Relaxed structures from a DFT study of SiF2I2 adsorbed on Si-terminated C49-TiSi2(021) (axes a < c < b)

They can include metastable forms and reference structures, such as a clean host or a free molecule. Learned potentials proposed many of the starting structures, and made any amorphous part.

A slab (F2I2Si61Ti30), relaxed in rev-vdW-DF2 with the first 50 atoms held:
95
Lattice="11.7086 0 0 -1.6479 11.592 0 0 0 27.5" pbc="T T F"
Si 1.822 2.099 6
Si 10.859 4.418 6
Si 8.188 6.736 6
Si 5.517 9.055 6
Si 2.845 11.373 6
Si 8.806 2.053 6.371
Si 6.135 4.371 6.371
Si 3.464 6.689 6.371
Si 0.793 9.008 6.371
Si 9.83 11.326 6.371
Ti 7.108 0.096 7.026
Ti 4.437 2.414 7.026
Ti 1.766 4.732 7.026
Ti -0.906 7.051 7.026
Ti 8.132 9.369 7.026
Ti 11.299 2.226 7.299
Ti 8.627 4.544 7.299
Ti 5.956 6.863 7.299
Ti 3.285 9.181 7.299
Ti 0.614 11.499 7.299
Si 9.6 0.269 7.954
Si 6.929 2.587 7.954
Si 4.258 4.906 7.954
Si 1.586 7.224 7.954
Si -1.085 9.543 7.954
Si 4.876 0.222 8.325
Si 2.205 2.541 8.325
Si -0.466 4.859 8.325
Si 8.571 7.177 8.325
Si 5.9 9.496 8.325
Si 0.732 0.844 9.162
Si 9.77 3.162 9.162
Si 7.098 5.481 9.162
Si 4.427 7.799 9.162
Si 1.756 10.117 9.162
Si 7.717 0.797 9.533
Si 5.045 3.115 9.533
Si 2.374 5.434 9.533
Si -0.297 7.752 9.533
Si 8.74 10.07 9.533
Ti 3.347 1.158 10.188
Ti 0.676 3.477 10.188
Ti 9.713 5.795 10.188
Ti 7.042 8.114 10.188
Ti 4.371 10.432 10.188
Ti 10.209 0.97 10.46
Ti 7.538 3.289 10.46
Ti 4.866 5.607 10.46
Ti 2.195 7.926 10.46
Ti -0.476 10.244 10.46
Si 5.842 1.339 11.134
Si 3.175 3.654 11.134
Si 0.502 5.974 11.135
Si 9.539 8.292 11.136
Si 6.867 10.611 11.134
Si 1.148 1.323 11.517
Si 10.185 3.642 11.516
Si 7.515 5.961 11.517
Si 4.843 8.278 11.516
Si 2.172 10.596 11.517
Si 8.715 1.948 12.327
Si 6.044 4.266 12.323
Si 3.373 6.584 12.327
Si 0.701 8.902 12.327
Si 9.738 11.221 12.327
Si 3.923 1.822 12.813
Si 1.258 4.141 12.804
Si 10.293 6.458 12.818
Si 7.616 8.781 12.817
Si 4.946 11.102 12.804
Ti 11.248 2.172 13.34
Ti 8.575 4.489 13.337
Ti 5.909 6.803 13.337
Ti 3.239 9.123 13.34
Ti 0.564 11.443 13.338
Ti 6.459 2.047 13.613
Ti 3.789 4.364 13.613
Ti 1.12 6.683 13.614
Ti 10.155 9.003 13.616
Ti 7.482 11.323 13.614
Si 4.794 0.124 14.367
Si 2.119 2.446 14.367
Si -0.531 4.751 14.361
Si 8.492 7.087 14.362
Si 5.803 9.416 14.361
Si 8.882 2.145 14.645
Si 6.208 4.455 14.639
Si 3.545 6.777 14.645
Si 0.873 9.098 14.643
Si 9.908 11.418 14.643
I 9.31 4.937 17.788
I 6.254 7.593 17.79
F 6.087 4.315 18.193
Si 7.094 5.473 18.624
F 7.115 5.496 20.215

A slab (F2I2Si61Ti30), relaxed in rev-vdW-DF2 with the first 50 atoms held:
95
Lattice="11.7086 0 0 -1.6479 11.592 0 0 0 27.5" pbc="T T F"
Si 1.822 2.099 6
Si 10.859 4.418 6
Si 8.188 6.736 6
Si 5.517 9.055 6
Si 2.845 11.373 6
Si 8.806 2.053 6.371
Si 6.135 4.371 6.371
Si 3.464 6.689 6.371
Si 0.793 9.008 6.371
Si 9.83 11.326 6.371
Ti 7.108 0.096 7.026
Ti 4.437 2.414 7.026
Ti 1.766 4.732 7.026
Ti -0.906 7.051 7.026
Ti 8.132 9.369 7.026
Ti 11.299 2.226 7.299
Ti 8.627 4.544 7.299
Ti 5.956 6.863 7.299
Ti 3.285 9.181 7.299
Ti 0.614 11.499 7.299
Si 9.6 0.269 7.954
Si 6.929 2.587 7.954
Si 4.258 4.906 7.954
Si 1.586 7.224 7.954
Si -1.085 9.543 7.954
Si 4.876 0.222 8.325
Si 2.205 2.541 8.325
Si -0.466 4.859 8.325
Si 8.571 7.177 8.325
Si 5.9 9.496 8.325
Si 0.732 0.844 9.162
Si 9.77 3.162 9.162
Si 7.098 5.481 9.162
Si 4.427 7.799 9.162
Si 1.756 10.117 9.162
Si 7.717 0.797 9.533
Si 5.045 3.115 9.533
Si 2.374 5.434 9.533
Si -0.297 7.752 9.533
Si 8.74 10.07 9.533
Ti 3.347 1.158 10.188
Ti 0.676 3.477 10.188
Ti 9.713 5.795 10.188
Ti 7.042 8.114 10.188
Ti 4.371 10.432 10.188
Ti 10.209 0.97 10.46
Ti 7.538 3.289 10.46
Ti 4.866 5.607 10.46
Ti 2.195 7.926 10.46
Ti -0.476 10.244 10.46
Si 5.844 1.338 11.134
Si 3.171 3.657 11.134
Si 0.503 5.973 11.134
Si 9.539 8.293 11.134
Si 6.867 10.611 11.136
Si 1.149 1.323 11.517
Si 10.185 3.642 11.517
Si 7.514 5.96 11.516
Si 4.844 8.28 11.517
Si 2.172 10.597 11.516
Si 8.714 1.947 12.327
Si 6.043 4.267 12.327
Si 3.372 6.584 12.323
Si 0.702 8.902 12.327
Si 9.739 11.22 12.327
Si 3.923 1.829 12.803
Si 1.252 4.141 12.813
Si 10.296 6.459 12.803
Si 7.622 8.776 12.818
Si 4.945 11.1 12.817
Ti 11.249 2.169 13.338
Ti 8.577 4.491 13.34
Ti 5.904 6.808 13.337
Ti 3.238 9.122 13.337
Ti 0.568 11.442 13.34
Ti 6.459 2.05 13.614
Ti 3.787 4.365 13.613
Ti 1.117 6.682 13.613
Ti 10.157 9.002 13.614
Ti 7.484 11.321 13.616
Si 4.778 0.144 14.36
Si 2.123 2.442 14.367
Si -0.552 4.764 14.367
Si 8.507 7.069 14.36
Si 5.821 9.405 14.362
Si 8.884 2.145 14.643
Si 6.21 4.464 14.645
Si 3.537 6.774 14.639
Si 0.874 9.095 14.645
Si 9.91 11.416 14.643
I 6.651 7.28 17.788
I 3.591 9.932 17.789
F 3.429 6.654 18.186
Si 4.434 7.812 18.621
F 4.451 7.832 20.212

A slab (F2I2Si61Ti30), relaxed in rev-vdW-DF2 with the first 50 atoms held:
95
Lattice="11.7086 0 0 -1.6479 11.592 0 0 0 27.5" pbc="T T F"
Si 1.822 2.099 6
Si 10.859 4.418 6
Si 8.188 6.736 6
Si 5.517 9.055 6
Si 2.845 11.373 6
Si 8.806 2.053 6.371
Si 6.135 4.371 6.371
Si 3.464 6.689 6.371
Si 0.793 9.008 6.371
Si 9.83 11.326 6.371
Ti 7.108 0.096 7.026
Ti 4.437 2.414 7.026
Ti 1.766 4.732 7.026
Ti -0.906 7.051 7.026
Ti 8.132 9.369 7.026
Ti 11.299 2.226 7.299
Ti 8.627 4.544 7.299
Ti 5.956 6.863 7.299
Ti 3.285 9.181 7.299
Ti 0.614 11.499 7.299
Si 9.6 0.269 7.954
Si 6.929 2.587 7.954
Si 4.258 4.906 7.954
Si 1.586 7.224 7.954
Si -1.085 9.543 7.954
Si 4.876 0.222 8.325
Si 2.205 2.541 8.325
Si -0.466 4.859 8.325
Si 8.571 7.177 8.325
Si 5.9 9.496 8.325
Si 0.732 0.844 9.162
Si 9.77 3.162 9.162
Si 7.098 5.481 9.162
Si 4.427 7.799 9.162
Si 1.756 10.117 9.162
Si 7.717 0.797 9.533
Si 5.045 3.115 9.533
Si 2.374 5.434 9.533
Si -0.297 7.752 9.533
Si 8.74 10.07 9.533
Ti 3.347 1.158 10.188
Ti 0.676 3.477 10.188
Ti 9.713 5.795 10.188
Ti 7.042 8.114 10.188
Ti 4.371 10.432 10.188
Ti 10.209 0.97 10.46
Ti 7.538 3.289 10.46
Ti 4.866 5.607 10.46
Ti 2.195 7.926 10.46
Ti -0.476 10.244 10.46
Si 5.844 1.338 11.134
Si 3.171 3.657 11.134
Si 0.503 5.973 11.134
Si 9.539 8.293 11.134
Si 6.867 10.611 11.136
Si 1.149 1.323 11.517
Si 10.185 3.642 11.517
Si 7.514 5.96 11.516
Si 4.844 8.28 11.517
Si 2.172 10.597 11.516
Si 8.714 1.947 12.327
Si 6.043 4.266 12.327
Si 3.373 6.584 12.323
Si 0.702 8.902 12.327
Si 9.739 11.22 12.327
Si 3.923 1.828 12.804
Si 1.252 4.14 12.814
Si 10.296 6.459 12.803
Si 7.622 8.776 12.818
Si 4.945 11.1 12.817
Ti 11.249 2.169 13.338
Ti 8.577 4.491 13.34
Ti 5.904 6.808 13.337
Ti 3.238 9.122 13.337
Ti 0.568 11.442 13.34
Ti 6.459 2.05 13.614
Ti 3.787 4.365 13.613
Ti 1.117 6.682 13.613
Ti 10.157 9.002 13.614
Ti 7.484 11.321 13.616
Si 4.779 0.143 14.361
Si 2.123 2.442 14.367
Si -0.552 4.764 14.366
Si 8.508 7.069 14.36
Si 5.82 9.406 14.362
Si 8.884 2.145 14.643
Si 6.21 4.463 14.645
Si 3.537 6.774 14.639
Si 0.873 9.095 14.645
Si 9.91 11.416 14.643
I 6.662 7.272 17.782
I 3.579 9.898 17.788
F 3.448 6.62 18.206
Si 4.445 7.79 18.627
F 4.474 7.82 20.217
